Relaxed structures: I-4 Ni3P(110) on P6422 TaSi2(0001)

4 cells of Ni3P(110) on 5 of TaSi2(0001), with [001] along [1-100]; the film is strained by −4.4% and −4.7% in the plane and +5.8% along its normal. The learned potential PET-MAD placed the film on the substrate, for up to three pairs of terminations. DFT then relaxed up to 6 Å on each side of the interface, with the rest of the substrate held and the rest of the film rigid, and the same atoms of each slab alone.

The interface (96 Ni, 32 P, 60 Si and 30 Ta atoms), relaxed in r2SCAN+rVV10:
218
Lattice="0 8.2571 0 -11.918 -4.1285 0 0 0 38.4" pbc="T T F"
Si -8.379 -0.725 6.881
Si -3.612 -0.725 6.881
Si -10.694 0.728 6.881
Si -5.927 0.728 6.881
Si -1.16 0.728 6.881
Si -10.762 3.403 6.881
Si -5.995 3.403 6.881
Si -1.228 3.403 6.881
Si -8.311 4.857 6.881
Si -3.544 4.857 6.881
Ta -10.725 -2.064 6.989
Ta -5.958 -2.064 6.989
Ta -8.341 2.064 6.989
Ta -3.574 2.064 6.989
Ta -1.191 6.193 6.989
Si -9.531 -1.311 9.085
Si -4.764 -1.311 9.085
Ta -7.152 0 9.082
Ta -2.385 0 9.082
Si -9.536 1.307 9.085
Si -4.768 1.307 9.085
Si -0.001 1.307 9.085
Si -11.915 2.818 9.085
Si -7.148 2.818 9.085
Si -2.38 2.818 9.085
Ta -9.536 4.128 9.082
Ta -4.768 4.128 9.082
Ta -0.001 4.128 9.082
Si -7.152 5.436 9.085
Si -2.385 5.436 9.085
Ta -8.343 -2.064 11.248
Ta -10.726 2.064 11.248
Ta -5.959 2.064 11.248
Ta -1.192 2.064 11.248
Ta -3.576 6.193 11.248
Si -10.778 -3.463 11.252
Si -10.675 -0.662 11.25
Si -5.908 -0.662 11.25
Si -8.395 0.665 11.252
Si -3.627 0.665 11.252
Si -8.292 3.466 11.25
Si -3.525 3.466 11.25
Si -6.011 4.794 11.252
Si -1.244 4.794 11.252
Si -1.141 7.595 11.25
Ta -10.735 -2.064 13.437
Ta -5.955 -2.063 13.436
Si -8.402 -0.656 13.436
Si -3.634 -0.651 13.439
Si -10.663 0.661 13.44
Si -5.898 0.656 13.449
Si -1.143 0.654 13.433
Ta -8.341 2.064 13.433
Ta -3.575 2.066 13.444
Si -10.802 3.469 13.434
Si -6.016 3.473 13.434
Si -1.258 3.475 13.435
Si -8.276 4.784 13.425
Si -3.516 4.782 13.432
Ta -1.198 6.193 13.438
Si -9.532 -1.303 15.605
Si -4.766 -1.298 15.636
Ta -7.164 -0.012 15.643
Ta -2.389 0.006 15.624
Si -9.532 1.314 15.635
Si -0.043 1.327 15.631
Si -7.127 2.77 15.624
Ta -9.537 4.122 15.589
Ta -4.752 4.129 15.619
Ta -0.007 4.143 15.598
Si -7.143 5.415 15.593
Si -2.414 5.446 15.634
Si -0.016 6.978 15.636
Si -4.771 1.301 15.65
Si -2.349 2.836 15.656
Si -10.739 -3.384 17.697
Ta -8.332 -2.132 17.726
Si -8.217 3.483 17.728
Si -5.997 -0.732 17.808
Si -10.628 -0.632 17.785
Ta -10.755 2.061 17.767
Ta -5.927 2.051 17.823
Si -3.576 3.357 17.848
Si -6.061 4.675 17.816
Si -1.164 4.982 17.794
Ta -3.64 6.204 17.816
Si -8.43 0.577 17.948
Si -3.467 0.838 17.856
Ta -1.117 2.126 17.902
Si -1.307 7.47 17.907
Ni -8.469 2.235 19.488
Ni -11.881 4.101 19.478
Ni -10.441 -2.122 19.593
Ni -4.701 -0.051 19.578
Ni -2.448 4.57 19.56
Ni -6.117 6.083 19.584
Ni -0.077 3.95 19.679
Ni -4.816 3.892 19.793
Ni -8.241 -0.917 19.883
Ni -2.3 0.747 19.906
P -9.802 3.877 20.18
Ni -10.84 1.954 20.317
P -4.011 5.986 20.286
Ni -6.189 1.819 20.426
P -4.014 1.929 20.503
P -10.017 -0.068 20.643
P -0.528 1.812 20.71
P -6.531 -0.272 20.97
P -6.681 3.839 20.969
Ni -8.312 5.174 21.026
P -0.874 5.529 21.021
Ni -2.366 7.019 21.223
Ni -2.249 2.951 21.308
Ni -8.293 0.902 21.519
Ni -10.88 -3.357 21.854
Ni -4.904 -1.258 21.991
Ni -3.66 4.892 22.129
Ni -9.577 2.877 22.19
Ni -4.879 2.924 22.244
Ni -3.685 0.763 22.316
Ni -9.674 -1.324 22.363
Ni -10.905 0.812 22.404
Ni -1.399 0.793 22.604
Ni -0.261 6.974 22.693
Ni -7.393 -1.241 22.777
Ni -7.345 2.847 22.819
Ni -0.193 2.821 22.791
Ni -6.205 4.971 22.793
Ni -6.138 0.809 22.898
Ni -1.472 4.846 22.936
Ni -8.694 4.975 23.528
Ni -2.716 7.055 23.61
Ni -2.747 2.913 23.692
Ni -8.692 0.897 23.837
P -10.504 3.816 23.868
P -4.501 5.863 23.931
P -10.456 -0.329 24.148
P -4.518 1.75 24.095
P -1.12 1.89 24.62
Ni -10.855 -2.442 24.689
Ni -4.878 -0.379 24.712
P -7.059 -0.161 24.714
Ni -10.916 1.787 24.744
Ni -4.951 3.821 24.702
P -7.127 4.015 24.683
P -1.153 6.062 24.726
Ni -0.509 -0.17 24.978
Ni -8.794 -1.319 25.148
Ni -2.844 0.783 25.146
Ni -6.512 1.927 25.123
Ni -8.863 2.917 25.105
Ni -0.534 3.941 25.089
Ni -2.885 4.924 25.134
Ni -6.456 6.018 25.057
Ni -10.527 -0.155 26.53
Ni -8.185 0.798 26.505
Ni -4.569 1.909 26.53
Ni -2.226 2.862 26.505
Ni -10.527 3.973 26.53
Ni -8.185 4.926 26.505
Ni -4.569 6.038 26.53
Ni -2.226 6.991 26.505
P -9.919 -2.207 26.945
Ni -6.132 -0.334 26.869
P -3.96 -0.143 26.945
Ni -0.173 1.73 26.869
P -9.919 1.921 26.945
Ni -6.132 3.795 26.869
P -3.96 3.986 26.945
Ni -0.173 5.859 26.869
P -6.548 1.726 27.599
P -0.589 3.79 27.599
P -6.548 5.855 27.599
P -0.589 7.919 27.599
Ni -8.315 -1.169 27.93
Ni -2.356 0.895 27.93
Ni -8.315 2.96 27.93
Ni -2.356 5.024 27.93
Ni -10.808 -1.207 28.751
Ni -4.849 0.857 28.751
Ni -10.808 2.921 28.751
Ni -4.849 4.986 28.751
Ni -9.59 -3.3 28.878
Ni -3.631 -1.236 28.878
Ni -9.59 0.828 28.878
Ni -3.631 2.892 28.878
Ni -6.169 -1.126 29.288
Ni -0.21 0.939 29.288
Ni -6.169 3.003 29.288
Ni -0.21 5.067 29.288
Ni -7.338 0.901 29.475
Ni -1.379 2.966 29.475
Ni -7.338 5.03 29.475
Ni -1.379 7.094 29.475
Ni -8.638 -1.218 30.331
Ni -2.679 0.846 30.331
Ni -8.638 2.91 30.331
Ni -2.679 4.974 30.331
P -10.488 -2.32 30.692
P -4.529 -0.256 30.692
P -10.488 1.808 30.692
P -4.529 3.873 30.692
Ni -11.052 -0.287 31.107
Ni -5.093 1.778 31.107
Ni -11.052 3.842 31.107
Ni -5.093 5.906 31.107
Ni -8.877 0.727 31.544
Ni -2.918 2.791 31.544
Ni -8.877 4.855 31.544
Ni -2.918 6.92 31.544
P -7.168 -2.236 31.622
Ni -6.506 -0.216 31.593
P -1.209 -0.172 31.622
Ni -0.547 1.848 31.593
P -7.168 1.893 31.622
Ni -6.506 3.912 31.593
P -1.209 3.957 31.622
Ni -0.547 5.977 31.593

The strained slab of I-4 Ni3P(110) alone (96 Ni and 32 P atoms), relaxed in r2SCAN+rVV10:
128
Lattice="0 8.2571 0 -11.918 -4.1285 0 0 0 25.6" pbc="T T F"
Ni -10.526 -2.299 6.99
Ni -8.144 -1.347 7.021
P -9.856 -0.19 6.954
Ni -4.567 -0.235 6.991
Ni -2.185 0.717 7.022
Ni -10.526 1.829 6.99
P -3.898 1.874 6.959
Ni -8.144 2.781 7.021
P -9.857 3.938 6.955
Ni -4.567 3.894 6.991
Ni -2.185 4.846 7.022
P -3.897 6.003 6.957
Ni -5.963 1.771 7.498
Ni -0.003 3.835 7.498
Ni -5.963 5.9 7.498
Ni -0.003 7.964 7.498
P -6.543 -0.264 7.88
P -0.583 1.8 7.88
P -6.543 3.865 7.879
P -0.583 5.928 7.88
Ni -8.379 0.84 8.251
Ni -2.419 2.905 8.252
Ni -8.38 4.969 8.25
Ni -2.419 7.033 8.251
Ni -9.691 -1.175 9.093
Ni -3.73 0.889 9.095
Ni -9.69 2.954 9.094
Ni -3.731 5.018 9.094
Ni -10.841 -3.198 9.301
Ni -4.883 -1.135 9.301
Ni -10.841 0.93 9.301
Ni -4.882 2.994 9.3
Ni -7.438 -1.234 9.703
Ni -1.478 0.83 9.703
Ni -7.437 2.894 9.702
Ni -1.478 4.959 9.703
Ni -6.196 0.862 9.829
Ni -0.236 2.927 9.829
Ni -6.196 4.991 9.829
Ni -0.236 7.055 9.83
Ni -8.688 0.912 10.661
Ni -2.729 2.977 10.662
Ni -8.688 5.041 10.661
Ni -2.729 7.105 10.662
P -10.448 -0.326 11.007
P -4.49 1.738 11.007
P -10.448 3.802 11.007
P -4.489 5.867 11.007
P -7.091 -0.138 11.638
P -1.132 1.926 11.638
P -7.091 3.991 11.638
P -1.132 6.055 11.639
Ni -10.876 -2.389 11.73
Ni -4.917 -0.324 11.731
Ni -10.876 1.74 11.73
Ni -4.917 3.805 11.73
Ni -6.499 -2.211 12.065
Ni -8.819 -1.25 12.135
Ni -0.54 -0.147 12.066
Ni -2.861 0.814 12.135
Ni -6.499 1.918 12.066
Ni -8.82 2.879 12.135
Ni -0.54 3.982 12.066
Ni -2.861 4.943 12.135
Ni -10.542 -0.147 13.51
Ni -8.199 0.806 13.485
Ni -4.583 1.917 13.51
Ni -2.24 2.87 13.485
Ni -10.542 3.981 13.51
Ni -8.199 4.934 13.485
Ni -4.583 6.046 13.51
Ni -2.24 6.999 13.485
Ni -6.147 -0.326 13.849
Ni -0.188 1.738 13.849
Ni -6.147 3.803 13.849
Ni -0.188 5.867 13.849
P -9.933 -2.199 13.925
P -3.974 -0.135 13.925
P -9.933 1.929 13.925
P -3.974 3.993 13.925
P -6.563 1.734 14.579
P -0.604 3.798 14.579
P -6.563 5.862 14.579
P -0.604 7.927 14.579
Ni -8.33 -1.161 14.91
Ni -2.371 0.903 14.91
Ni -8.33 2.968 14.91
Ni -2.371 5.032 14.91
Ni -10.822 -1.199 15.731
Ni -4.863 0.865 15.731
Ni -10.822 2.929 15.731
Ni -4.863 4.994 15.731
Ni -9.605 -3.292 15.858
Ni -3.646 -1.228 15.858
Ni -9.605 0.836 15.858
Ni -3.646 2.9 15.858
Ni -6.184 -1.118 16.268
Ni -0.225 0.947 16.268
Ni -6.184 3.011 16.268
Ni -0.225 5.075 16.268
Ni -7.353 0.909 16.456
Ni -1.394 2.974 16.456
Ni -7.353 5.038 16.456
Ni -1.394 7.102 16.456
Ni -8.653 -1.211 17.311
Ni -2.694 0.854 17.311
Ni -8.653 2.918 17.311
Ni -2.694 4.982 17.311
P -10.503 -2.312 17.672
P -4.544 -0.248 17.672
P -10.503 1.816 17.672
P -4.544 3.88 17.672
Ni -11.067 -0.279 18.087
Ni -5.108 1.786 18.087
Ni -11.067 3.85 18.087
Ni -5.108 5.914 18.087
Ni -8.892 0.735 18.524
Ni -2.933 2.799 18.524
Ni -8.892 4.863 18.524
Ni -2.933 6.927 18.524
P -7.183 -2.228 18.602
Ni -6.521 -0.208 18.574
P -1.224 -0.164 18.602
P -7.183 1.901 18.602
Ni -0.562 1.856 18.574
Ni -6.521 3.92 18.574
P -1.224 3.965 18.602
Ni -0.562 5.984 18.574
